Relaxed structures from a DFT study of Ti on Ga's site at the threading edge (a-type) dislocation in GaN (P63mc)

They can include metastable forms and reference structures, such as a clean host or a free molecule. Learned potentials proposed many of the starting structures, and made any amorphous part.

The defect in the dipole's cell (Ga339N340Ti), relaxed in r2SCAN:
680
Lattice="27.1054 0 -0.0001 1.511 27.6512 -0.0001 0 0 10.3674" pbc="T T T"
Ga 19.521 7.006 0
Ga 22.721 7.028 0
Ga 17.969 9.798 0.007
Ga 21.074 9.757 0.009
Ga 24.169 9.841 0.008
Ga 14.907 9.943 0.003
Ga 27.198 10.043 0.004
Ga 11.893 10.13 0
Ga 19.515 12.51 0.02
Ga 22.584 12.532 0.021
Ga 16.491 12.692 0.01
Ga 25.594 12.763 0.01
Ga 13.498 12.897 0.003
Ga 1.448 13.056 0.002
Ga 10.525 13.125 0
Ga 4.454 13.265 -0.001
Ti 21.038 15.261 0.005
Ga 18.03 15.441 0.018
Ga 24.042 15.486 0.019
Ga 15.073 15.668 0.005
Ga 26.987 15.77 0.006
Ga 12.079 15.865 0.003
Ga 2.897 15.974 0.003
Ga 9.047 16.016 0.002
Ga 5.969 16.056 0.001
Ga 19.632 18.124 0.016
Ga 22.431 18.142 0.016
Ga 16.726 18.426 0.009
Ga 25.335 18.487 0.01
Ga 13.699 18.609 0.004
Ga 1.272 18.686 0.005
Ga 10.623 18.749 0.002
Ga 4.378 18.797 0.002
Ga 7.507 18.817 0.001
Ga 18.842 21.125 0.004
Ga 23.217 21.147 0.004
Ga 15.572 21.292 -0.001
Ga 26.503 21.339 -0.001
Ga 21.031 23.704 0.004
Ga 17.523 23.901 0.002
Ga 24.548 23.92 0.002
N 24.169 9.86 1.95
N 14.907 9.958 1.95
N 11.879 10.149 1.945
N 27.209 10.057 1.946
N 3.034 10.378 1.924
N 8.943 10.421 1.923
N 5.987 10.652 1.9
N 19.527 12.56 1.949
N 22.572 12.582 1.949
N 16.506 12.708 1.949
N 25.579 12.778 1.947
N 13.51 12.918 1.947
N 1.434 13.069 1.94
N 10.533 13.138 1.939
N 4.437 13.295 1.93
N 7.526 13.316 1.93
N 21.037 15.291 1.918
N 18.051 15.43 1.945
N 24.018 15.472 1.945
N 15.086 15.686 1.948
N 26.971 15.783 1.945
N 12.089 15.881 1.944
N 2.884 15.99 1.941
N 9.058 16.032 1.94
N 5.969 16.069 1.94
N 19.574 18.106 1.923
N 22.486 18.124 1.922
N 16.694 18.439 1.946
N 25.363 18.496 1.945
N 13.685 18.621 1.946
N 1.284 18.695 1.945
N 4.382 18.801 1.945
N 7.51 18.821 1.945
N 10.623 18.757 1.945
N 18.588 21.152 1.934
N 23.465 21.173 1.933
N 15.491 21.299 1.95
N 26.58 21.34 1.949
N 19.521 1.532 1.96
N 16.191 1.589 1.961
N 22.858 1.575 1.961
N 12.817 1.748 1.96
N 26.251 1.727 1.96
N 2.56 1.91 1.963
N 9.422 1.926 1.963
N 5.995 2.087 1.969
N 17.881 4.28 1.958
N 21.164 4.266 1.958
N 24.472 4.337 1.958
N 14.586 4.374 1.958
N 0.729 4.497 1.96
N 11.243 4.538 1.961
N 4.167 4.709 1.968
N 7.819 4.728 1.969
N 19.524 7.011 1.955
N 22.733 7.032 1.955
N 16.323 7.077 1.955
N 25.954 7.146 1.955
N 13.121 7.216 1.955
N 2.092 7.363 1.951
N 9.893 7.416 1.951
N 5.211 7.798 1.95
N 6.78 7.809 1.951
N 17.978 9.818 1.951
N 21.077 9.78 1.952
N 12.315 21.447 1.951
N 2.678 21.482 1.951
N 5.898 21.55 1.951
N 9.114 21.536 1.951
N 21.031 23.637 1.98
N 17.511 23.885 1.966
N 24.56 23.899 1.966
N 14.135 24.061 1.958
N 27.957 24.08 1.958
N 4.199 24.222 1.957
N 10.808 24.21 1.957
N 7.507 24.267 1.957
N 19.349 26.461 1.966
N 22.715 26.461 1.966
N 15.939 26.637 1.962
N 26.142 26.636 1.961
N 2.443 26.813 1.96
N 12.554 26.814 1.96
N 5.831 26.967 1.962
N 9.18 26.967 1.962
Ga 19.915 19.946 2.508
Ga 22.142 19.963 2.506
Ga 17.849 0.674 2.587
Ga 21.193 0.673 2.588
Ga 14.47 0.828 2.588
Ga 24.586 0.824 2.589
Ga 0.889 1 2.589
Ga 11.084 1.004 2.589
Ga 4.309 1.171 2.587
Ga 7.68 1.173 2.587
Ga 16.215 3.437 2.589
Ga 19.52 3.378 2.589
Ga 22.831 3.42 2.589
Ga 12.88 3.588 2.589
Ga 26.187 3.563 2.589
Ga 2.484 3.749 2.593
Ga 9.498 3.768 2.592
Ga 5.996 3.966 2.594
Ga 17.906 6.119 2.593
Ga 21.135 6.103 2.593
Ga 14.683 6.215 2.591
Ga 24.375 6.172 2.592
Ga 0.531 6.329 2.59
Ga 11.448 6.376 2.589
Ga 3.82 6.529 2.59
Ga 8.175 6.551 2.591
Ga 19.517 8.841 2.6
Ga 16.398 8.912 2.598
Ga 22.652 8.861 2.6
Ga 25.761 8.976 2.599
Ga 13.321 9.056 2.596
Ga 1.702 9.184 2.597
Ga 10.29 9.245 2.595
Ga 4.611 9.552 2.589
Ga 7.378 9.569 2.588
Ga 17.971 11.64 2.604
Ga 21.057 11.597 2.608
Ga 24.139 11.682 2.604
Ga 14.94 11.797 2.598
Ga 27.156 11.894 2.597
Ga 11.944 11.997 2.593
Ga 3.01 12.197 2.593
Ga 8.972 12.24 2.591
Ga 5.989 12.406 2.591
Ga 19.492 14.364 2.615
Ga 22.594 14.385 2.615
Ga 16.49 14.538 2.601
Ga 25.591 14.605 2.6
Ga 13.52 14.766 2.594
Ga 1.442 14.898 2.595
Ga 10.528 14.969 2.592
Ga 4.448 15.098 2.594
Ga 7.507 15.12 2.593
Ga 21.036 17.113 2.603
Ga 18.05 17.255 2.601
Ga 24.021 17.296 2.601
Ga 15.126 17.535 2.596
Ga 26.942 17.622 2.597
Ga 12.113 17.72 2.593
Ga 2.863 17.815 2.594
Ga 5.953 17.892 2.592
Ga 9.052 17.857 2.592
Ga 16.979 20.269 2.591
Ga 25.084 20.319 2.591
Ga 1.119 20.522 2.588
Ga 13.856 20.457 2.587
Ga 4.308 20.63 2.588
Ga 10.69 20.59 2.588
Ga 7.504 20.652 2.588
Ga 19.157 22.923 2.592
Ga 22.907 22.942 2.591
Ga 15.759 23.125 2.584
Ga 26.32 23.161 2.584
Ga 2.564 23.314 2.586
Ga 12.431 23.282 2.585
Ga 5.865 23.386 2.586
Ga 9.144 23.373 2.586
Ga 21.031 25.548 2.585
Ga 17.597 25.723 2.587
Ga 24.473 25.734 2.588
Ga 14.204 25.898 2.587
Ga 27.887 25.914 2.587
Ga 4.168 26.064 2.587
Ga 7.506 26.112 2.586
Ga 10.836 26.053 2.586
N 22.829 3.443 4.55
N 16.217 3.456 4.55
N 12.889 3.604 4.55
N 26.177 3.586 4.55
N 17.912 6.128 4.546
N 21.128 6.115 4.546
N 14.71 6.218 4.543
N 24.349 6.183 4.544
N 0.448 6.325 4.54
N 11.534 6.366 4.539
N 3.561 6.492 4.52
N 8.438 6.512 4.52
N 19.516 8.843 4.543
N 16.403 8.907 4.541
N 22.644 8.863 4.543
N 13.341 9.044 4.537
N 25.742 8.97 4.538
N 1.662 9.168 4.532
N 10.333 9.225 4.532
N 4.539 9.54 4.5
N 7.453 9.557 4.5
N 17.968 11.632 4.541
N 21.056 11.594 4.544
N 24.14 11.674 4.541
N 14.939 11.784 4.539
N 27.157 11.882 4.537
N 11.943 11.979 4.536
N 3.004 12.193 4.524
N 8.979 12.235 4.523
N 5.989 12.371 4.511
N 19.501 14.349 4.537
N 22.587 14.37 4.537
N 16.495 14.528 4.538
N 25.589 14.597 4.537
N 13.518 14.747 4.539
N 1.443 14.888 4.534
N 10.523 14.958 4.533
N 4.453 15.082 4.528
N 7.5 15.103 4.528
N 21.038 17.014 4.509
N 18.084 17.246 4.527
N 23.99 17.289 4.527
N 15.149 17.517 4.541
N 26.92 17.609 4.539
N 12.12 17.707 4.539
N 2.856 17.804 4.537
N 9.049 17.847 4.537
N 5.949 17.884 4.536
N 17.133 20.248 4.548
N 24.935 20.302 4.547
N 13.905 20.449 4.547
N 28.177 20.518 4.546
N 4.293 20.632 4.544
N 10.703 20.588 4.545
N 7.502 20.653 4.543
N 2.556 23.328 4.549
N 12.438 23.291 4.55
N 5.862 23.398 4.548
N 9.144 23.384 4.548
N 17.846 0.699 4.555
N 21.196 0.699 4.555
N 14.471 0.852 4.552
N 24.585 0.853 4.552
N 0.887 1.029 4.553
N 11.085 1.028 4.553
N 4.312 1.204 4.557
N 7.676 1.204 4.558
N 19.519 3.398 4.55
N 2.469 3.766 4.557
N 9.514 3.781 4.557
N 5.996 4.028 4.569
N 20.245 19.857 4.554
N 21.815 19.868 4.554
N 19.205 22.938 4.563
N 22.862 22.957 4.562
N 15.781 23.128 4.554
N 26.299 23.169 4.553
N 21.032 25.578 4.562
N 17.602 25.741 4.555
N 24.468 25.756 4.555
N 14.207 25.918 4.552
N 27.883 25.939 4.552
N 4.17 26.089 4.552
N 7.505 26.132 4.551
N 10.833 26.076 4.552
Ga 4.885 7.713 5.085
Ga 7.111 7.729 5.085
Ga 16.188 1.612 5.179
Ga 19.52 1.552 5.179
Ga 22.86 1.601 5.179
Ga 12.818 1.769 5.179
Ga 26.249 1.753 5.179
Ga 2.556 1.934 5.179
Ga 9.426 1.946 5.179
Ga 5.995 2.121 5.176
Ga 17.881 4.289 5.18
Ga 21.162 4.276 5.18
Ga 24.466 4.35 5.178
Ga 14.591 4.383 5.177
Ga 0.711 4.506 5.175
Ga 11.262 4.544 5.174
Ga 4.122 4.732 5.181
Ga 7.867 4.75 5.181
Ga 19.521 7.007 5.184
Ga 22.721 7.029 5.183
Ga 16.332 7.072 5.182
Ga 25.912 7.142 5.18
Ga 13.165 7.209 5.178
Ga 1.947 7.35 5.179
Ga 10.042 7.4 5.178
Ga 17.971 9.801 5.19
Ga 21.074 9.764 5.192
Ga 24.168 9.844 5.191
Ga 14.908 9.943 5.186
Ga 27.197 10.043 5.187
Ga 11.894 10.131 5.184
Ga 3.014 10.374 5.179
Ga 8.968 10.416 5.178
Ga 5.99 10.574 5.167
Ga 19.517 12.535 5.194
Ga 22.582 12.557 5.195
Ga 16.492 12.693 5.191
Ga 25.593 12.764 5.191
Ga 13.498 12.897 5.186
Ga 1.447 13.057 5.185
Ga 10.525 13.125 5.183
Ga 4.453 13.266 5.183
Ga 7.514 13.287 5.182
Ga 21.038 15.258 5.192
Ga 18.045 15.428 5.192
Ga 24.026 15.472 5.192
Ga 15.074 15.668 5.189
Ga 26.985 15.77 5.189
Ga 12.078 15.866 5.186
Ga 2.898 15.975 5.187
Ga 9.046 16.016 5.185
Ga 5.97 16.057 5.185
Ga 19.642 18.104 5.189
Ga 22.421 18.122 5.19
Ga 16.728 18.424 5.193
Ga 25.333 18.485 5.193
Ga 13.698 18.609 5.188
Ga 1.273 18.687 5.188
Ga 10.623 18.749 5.186
Ga 4.378 18.797 5.185
Ga 7.507 18.817 5.185
Ga 18.844 21.122 5.187
Ga 23.215 21.144 5.186
Ga 15.572 21.292 5.183
Ga 26.503 21.338 5.183
Ga 2.656 21.491 5.182
Ga 9.117 21.543 5.182
Ga 12.338 21.45 5.182
Ga 5.892 21.559 5.182
Ga 21.031 23.703 5.187
Ga 17.523 23.901 5.185
Ga 24.548 23.92 5.186
Ga 14.141 24.079 5.181
Ga 27.95 24.103 5.181
Ga 4.198 24.244 5.18
Ga 10.807 24.229 5.18
Ga 7.506 24.286 5.18
Ga 19.345 26.494 5.179
Ga 22.719 26.496 5.179
Ga 15.939 26.663 5.181
Ga 26.141 26.667 5.181
Ga 2.443 26.843 5.18
Ga 12.553 26.839 5.18
Ga 5.835 26.994 5.179
Ga 9.176 26.992 5.178
N 19.521 1.532 7.144
N 16.191 1.589 7.145
N 22.858 1.575 7.145
N 12.817 1.747 7.144
N 26.251 1.727 7.144
N 2.56 1.91 7.146
N 9.422 1.926 7.147
N 17.881 4.28 7.141
N 21.164 4.266 7.141
N 24.472 4.336 7.142
N 14.586 4.374 7.142
N 0.73 4.497 7.144
N 11.243 4.538 7.144
N 19.524 7.01 7.139
N 22.733 7.032 7.139
N 16.323 7.076 7.138
N 25.955 7.146 7.139
N 13.121 7.216 7.138
N 2.092 7.363 7.135
N 9.893 7.416 7.135
N 5.211 7.798 7.134
N 6.78 7.809 7.134
N 17.977 9.817 7.135
N 21.077 9.779 7.136
N 24.17 9.86 7.134
N 14.907 9.958 7.133
N 11.878 10.148 7.129
N 27.21 10.056 7.129
N 3.034 10.378 7.108
N 8.943 10.421 7.107
N 5.988 10.652 7.083
N 19.526 12.557 7.132
N 22.573 12.579 7.132
N 16.504 12.707 7.133
N 25.58 12.777 7.131
N 13.51 12.918 7.13
N 1.435 13.069 7.124
N 10.533 13.138 7.122
N 4.437 13.295 7.114
N 7.526 13.316 7.113
N 21.037 15.291 7.121
N 18.046 15.431 7.128
N 24.023 15.473 7.127
N 15.085 15.686 7.133
N 26.972 15.783 7.13
N 12.088 15.881 7.128
N 2.885 15.991 7.125
N 9.058 16.032 7.124
N 5.969 16.069 7.124
N 19.571 18.108 7.106
N 22.489 18.125 7.105
N 16.692 18.44 7.13
N 25.365 18.497 7.129
N 13.685 18.621 7.13
N 1.285 18.695 7.129
N 4.383 18.801 7.129
N 7.51 18.821 7.129
N 10.623 18.757 7.129
N 18.588 21.153 7.117
N 23.465 21.173 7.117
N 15.491 21.299 7.134
N 26.58 21.341 7.133
N 12.315 21.447 7.135
N 2.678 21.482 7.134
N 5.898 21.55 7.135
N 9.114 21.536 7.135
N 24.56 23.899 7.15
N 14.135 24.062 7.142
N 27.957 24.08 7.142
N 4.199 24.222 7.141
N 10.808 24.21 7.141
N 7.507 24.267 7.141
N 15.939 26.637 7.145
N 26.142 26.636 7.145
N 2.443 26.813 7.143
N 12.554 26.814 7.144
N 5.831 26.967 7.146
N 9.18 26.967 7.146
N 5.995 2.087 7.153
N 4.167 4.709 7.152
N 7.819 4.728 7.153
N 21.031 23.637 7.163
N 17.511 23.885 7.15
N 19.349 26.461 7.15
N 22.715 26.461 7.15
Ga 21.036 17.099 7.741
Ga 19.915 19.944 7.682
Ga 22.141 19.96 7.681
Ga 17.849 0.674 7.771
Ga 21.193 0.673 7.771
Ga 14.47 0.828 7.772
Ga 24.586 0.824 7.772
Ga 0.889 1 7.773
Ga 11.084 1.004 7.773
Ga 4.309 1.171 7.77
Ga 7.68 1.173 7.77
Ga 16.215 3.436 7.772
Ga 19.52 3.378 7.773
Ga 22.831 3.42 7.773
Ga 12.88 3.587 7.772
Ga 26.187 3.563 7.773
Ga 2.484 3.749 7.777
Ga 9.498 3.768 7.776
Ga 5.996 3.966 7.777
Ga 17.906 6.119 7.776
Ga 21.135 6.102 7.776
Ga 14.683 6.215 7.774
Ga 24.376 6.172 7.775
Ga 0.531 6.329 7.774
Ga 11.448 6.376 7.772
Ga 3.82 6.529 7.774
Ga 8.175 6.551 7.775
Ga 19.517 8.841 7.782
Ga 16.397 8.912 7.78
Ga 22.652 8.861 7.782
Ga 25.761 8.976 7.781
Ga 13.321 9.056 7.779
Ga 1.703 9.184 7.78
Ga 10.29 9.245 7.779
Ga 4.612 9.552 7.772
Ga 7.378 9.569 7.771
Ga 17.971 11.641 7.783
Ga 21.057 11.597 7.783
Ga 24.139 11.683 7.783
Ga 14.94 11.797 7.78
Ga 27.157 11.894 7.779
Ga 11.943 11.997 7.776
Ga 3.01 12.196 7.776
Ga 8.972 12.24 7.775
Ga 5.989 12.406 7.775
Ga 19.5 14.368 7.754
Ga 22.586 14.39 7.754
Ga 16.491 14.537 7.78
Ga 25.591 14.605 7.779
Ga 13.52 14.765 7.777
Ga 1.442 14.898 7.777
Ga 10.527 14.969 7.776
Ga 4.448 15.098 7.778
Ga 7.507 15.12 7.777
Ga 18.05 17.254 7.777
Ga 24.021 17.295 7.777
Ga 15.125 17.535 7.778
Ga 26.943 17.622 7.779
Ga 12.112 17.72 7.776
Ga 2.864 17.815 7.778
Ga 5.953 17.892 7.776
Ga 9.051 17.857 7.776
Ga 16.98 20.27 7.774
Ga 25.084 20.319 7.774
Ga 1.119 20.522 7.771
Ga 13.856 20.457 7.77
Ga 4.308 20.631 7.772
Ga 10.69 20.59 7.771
Ga 7.504 20.652 7.772
Ga 19.157 22.923 7.774
Ga 22.907 22.941 7.774
Ga 15.76 23.125 7.767
Ga 26.32 23.161 7.768
Ga 2.564 23.314 7.769
Ga 12.431 23.282 7.769
Ga 5.865 23.386 7.77
Ga 9.144 23.373 7.77
Ga 21.031 25.548 7.769
Ga 17.597 25.723 7.771
Ga 24.473 25.734 7.771
Ga 14.204 25.898 7.771
Ga 27.887 25.914 7.771
Ga 4.168 26.064 7.77
Ga 7.506 26.112 7.77
Ga 10.836 26.053 7.77
N 17.846 0.699 9.738
N 21.196 0.699 9.738
N 14.471 0.852 9.736
N 24.585 0.853 9.736
N 0.887 1.029 9.737
N 11.086 1.028 9.737
N 4.312 1.204 9.741
N 7.676 1.204 9.741
N 19.519 3.398 9.734
N 22.829 3.444 9.734
N 16.217 3.456 9.734
N 12.889 3.604 9.733
N 26.177 3.586 9.734
N 2.469 3.767 9.741
N 9.514 3.781 9.741
N 17.911 6.128 9.729
N 21.128 6.115 9.73
N 14.71 6.218 9.727
N 24.349 6.183 9.728
N 0.448 6.325 9.723
N 11.534 6.366 9.723
N 3.561 6.492 9.703
N 8.438 6.512 9.703
N 19.515 8.843 9.726
N 16.402 8.908 9.724
N 22.645 8.863 9.726
N 13.341 9.044 9.721
N 25.742 8.971 9.722
N 1.662 9.169 9.716
N 10.333 9.225 9.715
N 4.539 9.54 9.684
N 7.453 9.557 9.684
N 17.967 11.633 9.724
N 21.056 11.592 9.724
N 24.141 11.676 9.723
N 14.94 11.785 9.723
N 27.156 11.883 9.72
N 11.943 11.979 9.72
N 3.003 12.193 9.708
N 8.979 12.235 9.707
N 5.989 12.371 9.695
N 19.512 14.349 9.714
N 22.575 14.371 9.714
N 16.502 14.528 9.722
N 25.581 14.598 9.721
N 13.52 14.746 9.722
N 1.441 14.887 9.717
N 10.524 14.958 9.717
N 4.452 15.082 9.712
N 7.5 15.103 9.712
N 21.039 17.006 9.689
N 18.092 17.249 9.709
N 23.983 17.292 9.709
N 15.152 17.516 9.724
N 26.918 17.608 9.722
N 12.122 17.707 9.723
N 2.855 17.804 9.721
N 9.05 17.846 9.721
N 5.948 17.883 9.72
N 20.247 19.855 9.735
N 21.813 19.866 9.734
N 17.134 20.248 9.731
N 24.933 20.301 9.73
N 13.906 20.448 9.731
N 28.177 20.517 9.73
N 4.293 20.631 9.728
N 10.704 20.587 9.728
N 7.502 20.653 9.727
N 19.206 22.937 9.747
N 22.861 22.957 9.746
N 15.781 23.127 9.737
N 26.299 23.168 9.736
N 2.555 23.328 9.733
N 12.439 23.291 9.734
N 5.862 23.398 9.732
N 9.144 23.384 9.732
N 21.032 25.578 9.746
N 17.603 25.741 9.739
N 24.468 25.756 9.738
N 14.207 25.918 9.736
N 27.883 25.939 9.735
N 4.17 26.089 9.736
N 7.505 26.132 9.735
N 10.833 26.076 9.736
N 5.996 4.028 9.753
Ga 4.885 7.713 10.268
Ga 7.111 7.729 10.269
Ga 16.188 1.612 10.363
Ga 19.52 1.552 10.363
Ga 22.86 1.601 10.363
Ga 12.819 1.769 10.363
Ga 26.249 1.753 10.363
Ga 2.556 1.934 10.363
Ga 9.426 1.946 10.362
Ga 5.995 2.121 10.36
Ga 17.88 4.289 10.363
Ga 21.162 4.276 10.364
Ga 24.466 4.35 10.362
Ga 14.591 4.383 10.361
Ga 0.712 4.506 10.359
Ga 11.262 4.544 10.358
Ga 4.122 4.732 10.364
Ga 7.867 4.75 10.365
Ga 16.332 7.072 10.365
Ga 25.913 7.142 10.364
Ga 13.165 7.209 10.362
Ga 1.947 7.35 10.363
Ga 10.042 7.4 10.362
Ga 3.014 10.374 10.363
Ga 8.968 10.416 10.362
Ga 5.991 10.574 10.35
Ga 7.514 13.286 10.366
Ga 12.338 21.45 10.366
Ga 2.655 21.491 10.366
Ga 9.117 21.543 10.365
Ga 5.892 21.559 10.365
Ga 14.141 24.079 10.364
Ga 27.95 24.103 10.365
Ga 4.198 24.244 10.364
Ga 10.807 24.228 10.364
Ga 7.506 24.286 10.363
Ga 19.345 26.494 10.363
Ga 22.719 26.496 10.363
Ga 15.939 26.663 10.365
Ga 26.141 26.667 10.365
Ga 2.443 26.843 10.364
Ga 12.553 26.839 10.364
Ga 5.835 26.994 10.362
Ga 9.176 26.992 10.362
